Relaxed structures from a DFT study of an adatom of Zr on free-standing monolayer 1T-ZrSe2

They can include metastable forms and reference structures, such as a clean host or a free molecule. Learned potentials proposed many of the starting structures, and made any amorphous part.

A slab (Se72Zr37, charge +2, net moment 2 μB), relaxed in r2SCAN+rVV10:
109
Lattice="22.7573 0 0 -11.3786 19.7084 0 0 0 19" pbc="T T F"
Se 5.683 1.1 7.442
Se 9.479 1.108 7.429
Se 13.274 1.118 7.437
Se 17.068 1.121 7.445
Se 0.019 4.354 7.411
Se 3.849 4.386 7.391
Se 7.599 4.379 7.442
Se 15.129 4.4 7.427
Se 18.935 4.362 7.439
Se -1.897 7.645 7.396
Se 1.907 7.647 7.389
Se 5.712 7.652 7.413
Se 17.045 7.652 7.43
Se -3.805 10.947 7.382
Se 0.001 10.943 7.36
Se 3.809 10.94 7.373
Se 7.606 10.935 7.413
Se 11.383 10.937 7.439
Se 15.157 10.944 7.423
Se -5.703 14.245 7.405
Se -1.906 14.24 7.372
Se 1.902 14.238 7.364
Se 5.708 14.234 7.393
Se 9.501 14.183 7.392
Se 13.266 14.237 7.439
Se -7.606 17.529 7.441
Se -3.809 17.524 7.407
Se -0.003 17.529 7.388
Se 3.81 17.528 7.403
Se 7.613 17.516 7.416
Se 1.878 1.079 7.463
Se 20.886 1.075 7.488
Se 11.384 4.386 7.462
Se 9.495 7.655 7.454
Se 13.27 7.654 7.458
Se 11.381 17.54 7.462
Zr 2.04 3.339 8.903
Zr -1.894 3.375 8.871
Zr -1.896 9.872 8.926
Zr 1.899 9.873 8.924
Zr -3.791 13.147 8.948
Zr -0.008 13.143 8.921
Zr 3.779 13.129 8.927
Zr 9.503 16.277 8.906
Zr 1.881 16.413 8.935
Zr 7.516 19.664 8.889
Zr 5.747 3.28 9.023
Zr 9.481 3.286 9.015
Zr 16.916 3.368 8.954
Zr -3.799 6.622 8.98
Zr 0.026 6.616 8.973
Zr 3.82 6.612 8.991
Zr 7.596 6.576 9.019
Zr 11.369 6.575 9.047
Zr 15.144 6.623 9.048
Zr 9.482 9.842 9.017
Zr -5.688 9.876 8.962
Zr 5.695 9.851 8.961
Zr 13.273 9.855 9.01
Zr -7.572 13.142 8.977
Zr 7.563 13.095 8.992
Zr 11.409 13.093 9.019
Zr -9.473 16.406 9.011
Zr -5.69 16.422 8.985
Zr -1.903 16.418 8.951
Zr 5.666 16.38 8.98
Zr -11.355 19.693 9.038
Zr -7.566 19.704 9.01
Zr -3.789 19.693 8.98
Zr -0.017 19.694 8.968
Zr 3.748 19.685 8.986
Zr 13.214 3.28 9.052
Se -1.89 5.461 10.525
Se 1.913 5.481 10.52
Se -3.774 8.772 10.532
Se 0.003 8.773 10.513
Se 3.78 8.781 10.529
Se -5.672 12.046 10.534
Se -1.886 12.042 10.5
Se 1.891 12.045 10.495
Se 5.665 12.042 10.53
Se -3.783 15.32 10.528
Se 0.005 15.317 10.504
Se 3.783 15.316 10.519
Se 7.589 15.308 10.525
Se -1.892 18.595 10.539
Se 1.894 18.59 10.539
Se 5.703 18.613 10.536
Se 3.787 2.213 10.563
Se 7.591 2.171 10.58
Se 11.369 2.16 10.587
Se 15.182 2.184 10.565
Se 18.922 2.22 10.648
Se 5.685 5.482 10.563
Se 9.475 5.466 10.591
Se 13.275 5.476 10.6
Se 17.078 5.471 10.559
Se 7.57 8.768 10.566
Se 11.383 8.77 10.589
Se 15.193 8.782 10.581
Se 9.474 12.043 10.562
Se 13.294 12.046 10.575
Se -7.579 15.322 10.562
Se 11.357 15.318 10.562
Se -9.486 18.615 10.602
Se -5.683 18.608 10.564
Se 0.099 2.313 10.655
Se 9.43 18.457 10.658
Zr 20.916 1.06 11.64

A slab (Se72Zr37, charge +2), relaxed in r2SCAN+rVV10:
109
Lattice="22.7573 0 0 -11.3786 19.7084 0 0 0 19" pbc="T T F"
Se 1.906 1.102 7.316
Se 5.745 1.15 7.339
Se 17.011 1.15 7.339
Se 20.85 1.102 7.313
Se 3.867 4.404 7.338
Se 18.89 4.403 7.339
Se -1.909 7.659 7.35
Se 1.908 7.659 7.35
Se -0.001 10.948 7.336
Se -1.9 14.237 7.336
Se 1.897 14.236 7.336
Se 5.7 14.227 7.349
Se 9.499 14.159 7.337
Se 13.257 14.16 7.338
Se 3.792 17.534 7.35
Se 11.378 17.509 7.315
Se 9.488 1.121 7.388
Se 13.268 1.121 7.388
Se -0.001 4.358 7.355
Se 7.608 4.393 7.411
Se 11.378 4.394 7.426
Se 15.149 4.394 7.412
Se 5.714 7.658 7.387
Se 9.494 7.658 7.425
Se 13.263 7.659 7.425
Se 17.043 7.658 7.388
Se -3.804 10.944 7.352
Se 3.803 10.944 7.351
Se 7.604 10.932 7.387
Se 11.379 10.924 7.41
Se 15.153 10.933 7.388
Se -5.702 14.228 7.351
Se -7.606 17.531 7.356
Se -3.793 17.534 7.351
Se -0.001 17.533 7.353
Se 7.605 17.532 7.354
Zr -0.002 0.003 8.833
Zr 3.899 0.077 8.794
Zr 18.859 0.074 8.794
Zr 2.015 3.341 8.794
Zr 20.744 3.34 8.794
Zr 9.493 16.293 8.792
Zr 13.261 16.294 8.793
Zr -3.799 6.617 8.943
Zr 0 6.579 8.903
Zr 3.8 6.618 8.943
Zr -5.683 9.858 8.93
Zr -1.889 9.865 8.903
Zr 1.889 9.865 8.902
Zr 5.684 9.858 8.929
Zr -7.547 13.11 8.944
Zr -3.78 13.143 8.903
Zr 0.001 13.139 8.904
Zr 3.781 13.142 8.902
Zr 7.547 13.11 8.942
Zr -5.686 16.422 8.905
Zr -1.893 16.412 8.903
Zr 1.891 16.413 8.903
Zr 5.681 16.421 8.903
Zr -3.748 19.69 8.944
Zr 0.001 19.703 8.931
Zr 3.749 19.692 8.944
Zr 5.762 3.326 8.995
Zr 9.504 3.29 8.993
Zr 13.255 3.292 8.993
Zr 16.999 3.325 8.994
Zr 7.601 6.585 8.992
Zr 11.378 6.571 9.016
Zr 15.157 6.585 8.993
Zr 9.476 9.834 8.992
Zr 13.282 9.833 8.992
Zr 11.379 13.056 8.993
Se 3.773 2.18 10.453
Se 7.587 2.173 10.535
Se 11.378 2.166 10.542
Se 15.17 2.172 10.535
Se 18.984 2.18 10.453
Se -0.001 2.266 10.538
Se -1.9 5.446 10.454
Se 1.9 5.446 10.453
Se 5.674 5.487 10.534
Se 17.083 5.487 10.535
Se -3.778 8.773 10.501
Se 0 8.752 10.471
Se 3.777 8.773 10.5
Se 7.563 8.773 10.541
Se 15.193 8.774 10.542
Se -1.894 12.047 10.472
Se 1.893 12.047 10.471
Se -5.672 12.053 10.501
Se 5.671 12.053 10.5
Se 9.465 12.053 10.533
Se 13.29 12.053 10.534
Se -7.615 15.342 10.454
Se -3.8 15.334 10.472
Se 0 15.326 10.472
Se 3.8 15.334 10.47
Se 7.613 15.342 10.452
Se 11.378 15.352 10.452
Se -9.419 18.578 10.54
Se -5.715 18.633 10.455
Se -1.895 18.595 10.502
Se 1.893 18.595 10.501
Se 5.713 18.631 10.453
Se 9.417 18.577 10.538
Se 9.476 5.473 10.564
Se 13.281 5.472 10.564
Se 11.378 8.767 10.564
Zr -0.001 0.001 11.687

A slab (Se72Zr37, charge +2, net moment 2 μB), relaxed in r2SCAN+rVV10:
109
Lattice="22.7573 0 0 -11.3786 19.7084 0 0 0 19" pbc="T T F"
Se 9.484 1.093 7.617
Se 7.581 4.375 7.626
Se 11.387 4.376 7.626
Se 5.686 7.66 7.624
Se 9.485 7.664 7.609
Se 13.284 7.66 7.625
Se -3.792 10.941 7.615
Se 0.003 10.941 7.615
Se 3.794 10.95 7.614
Se 15.174 10.95 7.616
Se 7.588 10.955 7.625
Se 11.381 10.956 7.626
Se -5.695 14.238 7.617
Se -1.895 14.234 7.589
Se 1.906 14.237 7.616
Se -3.798 17.524 7.617
Se 0.008 17.523 7.616
Se 5.675 1.093 7.674
Se 13.293 1.093 7.673
Se 3.795 4.379 7.686
Se 15.174 4.379 7.687
Se -1.894 7.639 7.716
Se 1.89 7.651 7.671
Se 17.079 7.651 7.672
Se 5.698 14.247 7.671
Se 9.485 14.231 7.685
Se 13.271 14.248 7.674
Se -7.606 17.531 7.719
Se 3.817 17.531 7.717
Se 1.889 1.087 7.831
Se 17.081 1.087 7.832
Se -0.012 4.373 7.834
Se 18.981 4.373 7.834
Se 7.585 17.53 7.829
Se 11.383 17.529 7.829
Se 20.862 1.096 8.577
Zr 5.744 3.298 9.244
Zr 9.484 3.298 9.186
Zr 13.224 3.298 9.243
Zr 3.833 6.609 9.242
Zr 7.601 6.577 9.185
Zr 11.367 6.577 9.186
Zr 15.135 6.609 9.243
Zr 5.702 9.847 9.184
Zr 9.484 9.839 9.185
Zr 13.266 9.847 9.186
Zr -5.699 9.884 9.192
Zr -1.895 9.888 9.188
Zr 1.91 9.885 9.19
Zr -7.564 13.113 9.193
Zr -3.782 13.145 9.16
Zr -0.008 13.144 9.159
Zr 3.774 13.113 9.191
Zr 7.572 13.085 9.242
Zr 11.396 13.084 9.244
Zr -5.658 16.407 9.191
Zr -1.895 16.414 9.161
Zr 1.868 16.407 9.19
Zr -3.759 19.704 9.193
Zr -0.03 19.704 9.192
Zr 2.022 3.356 9.323
Zr 16.947 3.355 9.322
Zr -3.84 6.671 9.303
Zr 0.051 6.672 9.302
Zr -9.416 16.331 9.305
Zr 5.626 16.33 9.303
Zr 9.485 16.278 9.318
Zr -7.472 19.699 9.305
Zr 3.683 19.698 9.303
Zr -11.1 19.546 9.445
Zr 7.311 19.545 9.447
Zr -1.894 3.606 9.457
Se -1.894 12.069 10.745
Se -3.769 15.316 10.747
Se -0.02 15.316 10.746
Se 7.622 2.18 10.775
Se 11.347 2.179 10.774
Se 5.725 5.495 10.784
Se 9.484 5.477 10.753
Se 13.244 5.494 10.784
Se -3.797 8.84 10.81
Se 0.009 8.84 10.81
Se 3.803 8.794 10.772
Se 7.59 8.758 10.752
Se 11.378 8.757 10.753
Se 15.166 8.794 10.774
Se 5.665 12.019 10.773
Se 9.484 12.004 10.784
Se 13.303 12.019 10.775
Se -5.669 12.054 10.759
Se 1.88 12.054 10.758
Se -7.518 15.283 10.813
Se 3.729 15.282 10.811
Se -5.615 18.579 10.813
Se -1.894 18.592 10.76
Se 1.826 18.579 10.811
Se 3.889 2.203 10.855
Se 15.08 2.202 10.854
Se 1.957 5.552 10.853
Se 17.013 5.55 10.854
Se 7.552 15.24 10.852
Se 11.416 15.241 10.853
Se -1.893 5.662 11
Se -9.325 18.523 10.998
Se 5.534 18.521 10.997
Se 0.273 2.348 11.128
Se 18.695 2.346 11.13
Se 9.483 18.295 11.126
Zr 20.863 1.091 11.411

A slab (Se72Zr37, charge +2, net moment 2 μB), relaxed in r2SCAN+rVV10:
109
Lattice="22.7573 0 0 -11.3786 19.7084 0 0 0 19" pbc="T T F"
Se 1.915 1.11 7.325
Se 17.002 1.148 7.341
Se 20.823 1.116 7.33
Se 5.764 1.156 7.347
Se 3.876 4.416 7.345
Se 18.883 4.41 7.341
Se -1.918 7.659 7.347
Se -0.002 10.948 7.337
Se 9.491 14.15 7.339
Se 13.26 14.144 7.342
Se -5.704 14.22 7.344
Se -1.899 14.237 7.337
Se 1.897 14.238 7.338
Se 11.374 17.492 7.325
Se 9.493 1.126 7.403
Se 13.263 1.126 7.405
Se -0.005 4.35 7.368
Se 7.61 4.398 7.437
Se 11.376 4.396 7.448
Se 15.139 4.395 7.427
Se 1.916 7.662 7.357
Se 5.719 7.66 7.408
Se 13.259 7.656 7.441
Se 17.036 7.659 7.398
Se -3.809 10.94 7.358
Se 3.808 10.941 7.366
Se 7.604 10.926 7.406
Se 11.373 10.918 7.429
Se 15.15 10.925 7.395
Se 5.701 14.22 7.357
Se -7.618 17.537 7.358
Se -3.786 17.541 7.35
Se 0 17.539 7.364
Se 3.786 17.541 7.353
Se 7.608 17.538 7.371
Se 9.494 7.656 7.454
Zr 22.749 0.003 8.691
Zr 3.95 0.071 8.8
Zr 18.813 0.072 8.828
Zr 2.036 3.388 8.806
Zr 20.725 3.381 8.824
Zr 9.465 16.255 8.814
Zr 13.292 16.257 8.804
Zr -0.007 6.592 8.89
Zr -5.684 9.854 8.946
Zr -1.893 9.866 8.906
Zr 1.883 9.871 8.907
Zr -3.779 13.139 8.904
Zr -0.002 13.14 8.907
Zr 3.774 13.144 8.907
Zr -5.67 16.411 8.886
Zr -1.888 16.409 8.906
Zr 1.891 16.414 8.909
Zr 5.671 16.419 8.89
Zr 5.779 3.335 9.023
Zr 9.514 3.294 9.021
Zr 13.257 3.294 9.016
Zr 16.989 3.333 9.008
Zr -3.815 6.625 8.955
Zr 3.809 6.636 8.96
Zr 7.61 6.588 9.024
Zr 11.383 6.57 9.045
Zr 15.156 6.585 9.011
Zr 9.482 9.83 9.019
Zr 13.284 9.827 9.011
Zr 5.684 9.861 8.955
Zr 11.383 13.041 9.011
Zr -7.541 13.089 8.951
Zr 7.543 13.095 8.957
Zr -3.725 19.692 8.957
Zr 0.006 19.704 8.954
Zr 3.737 19.7 8.959
Se 3.77 2.177 10.446
Se 11.381 15.351 10.447
Se -0.013 2.241 10.538
Se 18.978 2.184 10.459
Se 1.891 5.445 10.468
Se -1.89 5.458 10.468
Se -3.773 8.775 10.516
Se -0.001 8.75 10.473
Se 3.769 8.774 10.519
Se -1.893 12.048 10.478
Se 1.891 12.048 10.478
Se -5.664 12.057 10.511
Se 5.668 12.059 10.52
Se -7.604 15.348 10.46
Se -3.803 15.335 10.469
Se -0.001 15.324 10.479
Se 3.802 15.335 10.474
Se 7.606 15.347 10.468
Se -9.434 18.581 10.529
Se -5.719 18.623 10.463
Se -1.895 18.585 10.516
Se 1.896 18.59 10.522
Se 5.708 18.618 10.47
Se 9.439 18.598 10.54
Se 7.588 2.166 10.56
Se 11.381 2.161 10.567
Se 15.17 2.172 10.558
Se 5.672 5.488 10.558
Se 9.479 5.471 10.598
Se 13.286 5.472 10.59
Se 17.085 5.489 10.558
Se 7.561 8.776 10.568
Se 11.383 8.769 10.592
Se 15.199 8.775 10.56
Se 9.466 12.054 10.554
Se 13.298 12.055 10.554
Zr 0.012 -0.001 11.675

A slab (Se72Zr37, net moment 2 μB), relaxed in r2SCAN+rVV10:
109
Lattice="22.7573 0 0 -11.3786 19.7084 0 0 0 19" pbc="T T F"
Se 1.9 1.097 7.421
Se 5.685 1.09 7.415
Se 9.49 1.09 7.417
Se 13.274 1.096 7.426
Se 3.787 4.378 7.414
Se 7.588 4.38 7.409
Se 11.388 4.377 7.418
Se 1.884 7.672 7.428
Se 5.689 7.672 7.415
Se 9.486 7.673 7.417
Se 13.289 7.672 7.432
Se 7.587 10.945 7.423
Se -0.002 10.961 7.45
Se -3.792 17.504 7.43
Se 7.586 17.52 7.422
Se 17.095 1.062 7.507
Se 20.835 1.063 7.505
Se -0.02 4.366 7.451
Se 15.193 4.366 7.455
Se 18.964 4.356 7.478
Se -1.908 7.66 7.451
Se 17.079 7.66 7.453
Se -3.793 10.949 7.451
Se 3.796 10.973 7.451
Se 11.378 10.973 7.453
Se 15.174 10.961 7.453
Se -5.698 14.227 7.451
Se -1.888 14.227 7.451
Se 1.917 14.246 7.476
Se 13.255 14.246 7.477
Se 5.705 14.273 7.504
Se 9.467 14.274 7.505
Se -7.607 17.508 7.451
Se 0.022 17.509 7.452
Se 3.834 17.513 7.504
Se 11.338 17.513 7.504
Zr 0.054 0.032 8.974
Zr 15.121 0.029 8.978
Zr 1.899 3.302 9.001
Zr 5.692 3.286 8.976
Zr 9.481 3.286 8.978
Zr 13.275 3.301 9.006
Zr 17.076 3.257 9.046
Zr 20.854 3.259 9.044
Zr -0.006 6.567 8.999
Zr 3.791 6.571 8.969
Zr 7.587 6.568 8.977
Zr 11.383 6.57 8.972
Zr 15.18 6.565 9.004
Zr 18.965 6.556 9.033
Zr 5.675 9.843 9.003
Zr 9.498 9.843 9.005
Zr -5.69 9.854 9.016
Zr -1.896 9.853 9.015
Zr 1.896 9.862 8.998
Zr 13.277 9.861 9.002
Zr -3.792 13.14 9.015
Zr 0.011 13.144 9.03
Zr 7.587 13.076 8.974
Zr 15.161 13.146 9.032
Zr 3.812 13.158 9.042
Zr 11.361 13.158 9.044
Zr -5.695 16.42 9
Zr -1.891 16.42 9
Zr 1.92 16.43 9.043
Zr 13.25 16.431 9.043
Zr -7.569 19.702 9.002
Zr -3.792 19.706 8.97
Zr -0.014 19.703 9.006
Zr 5.761 16.466 9.09
Zr 9.409 16.467 9.091
Zr 7.588 19.621 9.094
Se 7.586 2.19 10.539
Se 5.689 5.475 10.538
Se 9.483 5.475 10.54
Se 0.032 2.205 10.586
Se 3.805 2.197 10.551
Se 11.367 2.197 10.555
Se 15.143 2.204 10.59
Se 18.967 2.17 10.635
Se -1.887 5.475 10.588
Se 1.906 5.484 10.559
Se 13.267 5.484 10.563
Se 17.062 5.476 10.59
Se 3.79 8.747 10.559
Se 7.586 8.746 10.553
Se 11.383 8.748 10.562
Se -3.792 8.761 10.582
Se 0.006 8.757 10.568
Se 15.168 8.757 10.571
Se -5.688 12.044 10.582
Se -1.897 12.044 10.581
Se 1.9 12.037 10.586
Se 5.692 12.011 10.585
Se 9.48 12.012 10.587
Se 13.272 12.038 10.589
Se -7.581 15.336 10.588
Se -3.792 15.334 10.569
Se -0.004 15.335 10.587
Se 3.81 15.338 10.632
Se 11.362 15.34 10.633
Se -9.453 18.633 10.586
Se -5.677 18.617 10.56
Se -1.909 18.616 10.561
Se 1.869 18.631 10.588
Se 7.585 15.129 10.757
Se 5.517 18.712 10.759
Se 9.661 18.716 10.758
Zr 7.59 17.52 11.591

A slab (Se72Zr37), relaxed in r2SCAN+rVV10:
109
Lattice="22.7573 0 0 -11.3786 19.7084 0 0 0 19" pbc="T T F"
Se 5.679 1.105 7.445
Se 9.486 1.09 7.431
Se 13.292 1.08 7.444
Se 20.821 1.118 7.448
Se 7.57 4.394 7.449
Se 11.367 4.385 7.417
Se 15.156 4.389 7.396
Se 13.265 7.673 7.417
Se 17.089 7.658 7.444
Se 15.178 10.949 7.433
Se -5.684 14.226 7.439
Se 13.261 14.239 7.448
Se -7.596 17.525 7.45
Se -3.783 17.519 7.438
Se 1.885 1.134 7.473
Se 17.095 1.071 7.469
Se -0.026 4.371 7.521
Se 3.79 4.413 7.458
Se 18.999 4.369 7.468
Se -1.895 7.648 7.494
Se 1.887 7.658 7.51
Se 5.674 7.674 7.486
Se 9.463 7.677 7.453
Se -3.778 10.936 7.465
Se -0.004 10.943 7.493
Se 3.788 10.953 7.504
Se 7.571 10.96 7.488
Se 11.359 10.958 7.452
Se -1.884 14.227 7.464
Se 1.901 14.241 7.493
Se 5.692 14.246 7.513
Se 9.453 14.222 7.463
Se 0.02 17.512 7.466
Se 3.809 17.526 7.496
Se 7.582 17.546 7.525
Se 11.338 17.509 7.476
Zr 17.059 3.29 8.944
Zr -11.336 19.685 8.888
Zr 7.608 0.005 8.997
Zr 11.4 0.009 9.015
Zr 15.211 0.035 9.043
Zr 5.709 3.283 9.036
Zr 9.496 3.288 8.986
Zr 13.288 3.283 8.98
Zr 1.947 3.37 9.002
Zr 18.955 6.517 9.041
Zr 7.596 6.566 9.032
Zr 11.387 6.566 8.988
Zr 15.18 6.56 8.98
Zr 9.491 9.848 9.034
Zr 13.28 9.841 8.987
Zr 17.072 9.832 9.016
Zr -3.788 13.13 9.017
Zr 11.39 13.123 9.04
Zr 15.179 13.117 8.999
Zr 9.435 16.338 9.007
Zr -9.459 16.394 9.035
Zr -5.677 16.417 8.986
Zr -1.886 16.425 9.017
Zr -7.548 19.705 9.034
Zr 19.037 0.057 9.134
Zr 20.85 3.195 9.133
Zr -0.033 6.546 9.061
Zr 3.801 6.602 9.069
Zr -1.908 9.836 9.062
Zr 1.879 9.854 9.054
Zr 5.687 9.856 9.058
Zr 0.002 13.138 9.05
Zr 7.562 13.116 9.073
Zr 3.785 13.156 9.056
Zr 1.908 16.443 9.063
Zr 5.695 16.466 9.064
Se 13.274 5.476 10.549
Se 3.819 2.188 10.579
Se 7.601 2.183 10.572
Se 11.373 2.2 10.56
Se 15.134 2.22 10.579
Se 1.898 5.456 10.636
Se 5.7 5.471 10.604
Se 9.495 5.469 10.57
Se 17.024 5.494 10.579
Se -3.812 8.752 10.601
Se -0.006 8.752 10.626
Se 3.789 8.762 10.634
Se 7.592 8.756 10.603
Se 11.391 8.752 10.571
Se 15.162 8.76 10.561
Se -5.696 12.046 10.574
Se -1.908 12.048 10.605
Se 1.891 12.047 10.621
Se 5.684 12.046 10.636
Se 9.491 12.037 10.607
Se 13.29 12.035 10.575
Se -7.573 15.329 10.574
Se -3.8 15.333 10.57
Se -0.01 15.337 10.605
Se 3.796 15.339 10.628
Se 7.603 15.338 10.64
Se 11.395 15.309 10.583
Se -9.504 18.627 10.559
Se -5.683 18.604 10.573
Se -1.902 18.62 10.573
Se 1.893 18.635 10.602
Se 0.148 2.175 10.725
Se 18.735 2.324 10.73
Se -1.911 5.452 10.658
Se 9.57 18.498 10.728
Se 5.702 18.639 10.659
Zr 20.789 1.141 11.604

A slab (Se72Zr37, net moment 4 μB), relaxed in r2SCAN+rVV10:
109
Lattice="22.7573 0 0 -11.3786 19.7084 0 0 0 19" pbc="T T F"
Se 1.921 1.107 7.406
Se 5.691 1.098 7.423
Se 9.481 1.098 7.422
Se 13.251 1.107 7.404
Se -0.003 4.374 7.433
Se 3.796 4.379 7.425
Se 7.586 4.38 7.422
Se 11.377 4.38 7.424
Se 15.176 4.374 7.432
Se -1.901 7.66 7.428
Se 1.896 7.664 7.422
Se 5.692 7.662 7.423
Se 9.482 7.663 7.423
Se 13.277 7.665 7.422
Se 17.074 7.66 7.428
Se -3.793 10.947 7.412
Se 7.586 10.924 7.407
Se 0.001 10.953 7.427
Se 3.796 10.953 7.428
Se 11.376 10.955 7.43
Se 15.172 10.954 7.428
Se -5.694 14.23 7.425
Se -1.891 14.229 7.424
Se 1.906 14.237 7.445
Se 13.266 14.238 7.449
Se -7.592 17.517 7.431
Se -3.793 17.517 7.42
Se 0.006 17.517 7.428
Se 17.085 1.086 7.465
Se 20.846 1.086 7.465
Se 18.965 4.368 7.452
Se 5.689 14.247 7.458
Se 9.485 14.248 7.461
Se 3.807 17.508 7.459
Se 7.587 17.516 7.532
Se 11.366 17.508 7.463
Zr 0.092 0.052 8.937
Zr 15.078 0.05 8.935
Zr 7.585 13.038 8.94
Zr 7.585 0.001 8.986
Zr 18.965 0.04 9.025
Zr -1.881 3.307 9.018
Zr 1.914 3.318 9.008
Zr 5.698 3.29 9
Zr 9.476 3.29 8.998
Zr 13.26 3.319 9.007
Zr 17.054 3.305 9.018
Zr -3.793 6.574 9.001
Zr -0.001 6.585 8.989
Zr 3.796 6.57 8.99
Zr 7.587 6.563 8.999
Zr 11.377 6.571 8.989
Zr 15.175 6.585 8.989
Zr 1.886 9.848 8.988
Zr 5.673 9.824 9.007
Zr 9.501 9.826 9.007
Zr 13.288 9.848 8.989
Zr -5.684 9.857 8.992
Zr -1.901 9.855 8.991
Zr -7.582 13.133 8.995
Zr -3.793 13.128 8.989
Zr -0.005 13.132 8.994
Zr 3.781 13.112 9.013
Zr 11.389 13.111 9.017
Zr -9.456 16.421 9.015
Zr -5.678 16.41 8.985
Zr -1.908 16.411 8.983
Zr 1.869 16.42 9.011
Zr 5.648 16.397 9.019
Zr 9.523 16.397 9.023
Zr -7.549 19.704 9.007
Zr -0.038 19.706 9.006
Se 0.026 2.189 10.563
Se 3.8 2.191 10.566
Se 7.587 2.183 10.56
Se 11.373 2.191 10.565
Se 15.147 2.189 10.562
Se 18.965 2.192 10.607
Se -1.893 5.479 10.574
Se 1.898 5.483 10.565
Se 5.687 5.475 10.563
Se 9.487 5.475 10.562
Se 13.275 5.483 10.564
Se 17.065 5.479 10.574
Se -3.792 8.758 10.561
Se -0.002 8.759 10.57
Se 3.785 8.751 10.563
Se 7.586 8.751 10.57
Se 11.387 8.751 10.564
Se 15.174 8.759 10.57
Se -5.688 12.042 10.561
Se -1.896 12.042 10.56
Se 1.891 12.036 10.571
Se 5.699 12.021 10.564
Se 9.472 12.021 10.566
Se 13.282 12.036 10.573
Se -7.577 15.325 10.57
Se -3.792 15.324 10.565
Se -0.007 15.326 10.567
Se 3.788 15.324 10.603
Se 11.384 15.325 10.607
Se -9.467 18.632 10.563
Se -5.679 18.606 10.561
Se -1.906 18.605 10.56
Se 1.882 18.631 10.56
Se 7.585 15.168 10.677
Se 5.545 18.691 10.677
Se 9.626 18.691 10.679
Zr 7.585 17.52 11.596

A slab (Se72Zr37, charge +1, net moment 3 μB), relaxed in r2SCAN+rVV10:
109
Lattice="22.7573 0 0 -11.3786 19.7084 0 0 0 19" pbc="T T F"
Se 1.915 1.105 7.393
Se 5.688 1.097 7.401
Se 9.486 1.097 7.4
Se 13.26 1.105 7.391
Se -0.004 4.369 7.416
Se 3.795 4.377 7.401
Se 7.587 4.38 7.403
Se 11.38 4.377 7.4
Se 15.179 4.369 7.416
Se 18.966 4.361 7.43
Se -1.898 7.66 7.4
Se 1.897 7.666 7.397
Se 5.694 7.667 7.401
Se 9.481 7.667 7.4
Se 13.279 7.666 7.396
Se 17.073 7.66 7.399
Se -3.791 10.95 7.393
Se 7.588 10.931 7.392
Se 0.005 10.955 7.399
Se 3.802 10.96 7.416
Se 11.374 10.96 7.416
Se 15.171 10.955 7.4
Se -5.694 14.234 7.4
Se -1.889 14.234 7.399
Se 1.915 14.244 7.429
Se 13.261 14.244 7.43
Se -7.596 17.52 7.417
Se -3.791 17.517 7.397
Se 0.014 17.52 7.415
Se 17.089 1.081 7.455
Se 20.844 1.081 7.455
Se 5.694 14.258 7.455
Se 9.481 14.258 7.455
Se 3.817 17.51 7.454
Se 7.588 17.519 7.522
Se 11.359 17.51 7.455
Zr 0.084 0.048 8.929
Zr 15.089 0.049 8.927
Zr 7.588 13.043 8.929
Zr 7.586 0.003 8.958
Zr 11.347 -0.001 8.987
Zr 18.967 0.032 9.026
Zr -1.883 3.301 8.999
Zr 1.912 3.313 8.988
Zr 5.697 3.289 8.973
Zr 9.478 3.289 8.972
Zr 13.263 3.315 8.986
Zr 17.059 3.299 8.999
Zr -3.791 6.572 8.97
Zr 0 6.579 8.961
Zr 3.796 6.568 8.959
Zr 7.587 6.563 8.972
Zr 11.378 6.569 8.958
Zr 15.176 6.578 8.96
Zr 5.673 9.828 8.988
Zr 9.502 9.829 8.988
Zr -5.684 9.857 8.96
Zr -1.898 9.856 8.959
Zr 1.89 9.852 8.96
Zr 13.286 9.852 8.96
Zr -7.582 13.139 8.97
Zr -3.79 13.136 8.959
Zr 0.001 13.139 8.97
Zr 3.788 13.123 8.999
Zr 11.388 13.122 9
Zr -9.462 16.427 9
Zr -5.681 16.418 8.961
Zr -1.902 16.418 8.96
Zr 1.879 16.427 8.998
Zr 5.663 16.408 9.025
Zr 9.512 16.408 9.026
Zr -7.553 19.706 8.988
Se 0.025 2.196 10.549
Se 3.802 2.195 10.539
Se 7.588 2.187 10.533
Se 11.373 2.195 10.538
Se 15.15 2.196 10.548
Se -1.892 5.486 10.546
Se 1.898 5.489 10.538
Se 5.688 5.477 10.533
Se 9.488 5.477 10.533
Se 13.277 5.488 10.537
Se 17.067 5.486 10.545
Se -3.791 8.763 10.528
Se -0.001 8.762 10.529
Se 3.783 8.754 10.538
Se 7.588 8.751 10.539
Se 11.392 8.753 10.538
Se 15.177 8.762 10.529
Se -5.684 12.043 10.528
Se -1.897 12.043 10.528
Se 1.891 12.037 10.545
Se 5.698 12.022 10.548
Se 9.478 12.021 10.549
Se 13.285 12.037 10.546
Se -7.573 15.326 10.546
Se -3.791 15.326 10.529
Se -0.008 15.327 10.545
Se -9.464 18.631 10.549
Se -5.676 18.607 10.538
Se -1.906 18.607 10.537
Se 1.882 18.631 10.547
Se 18.966 2.198 10.591
Se 3.788 15.326 10.59
Se 11.387 15.325 10.592
Se 7.588 15.167 10.679
Se 5.55 18.696 10.679
Se 9.625 18.695 10.68
Zr 7.587 17.519 11.609
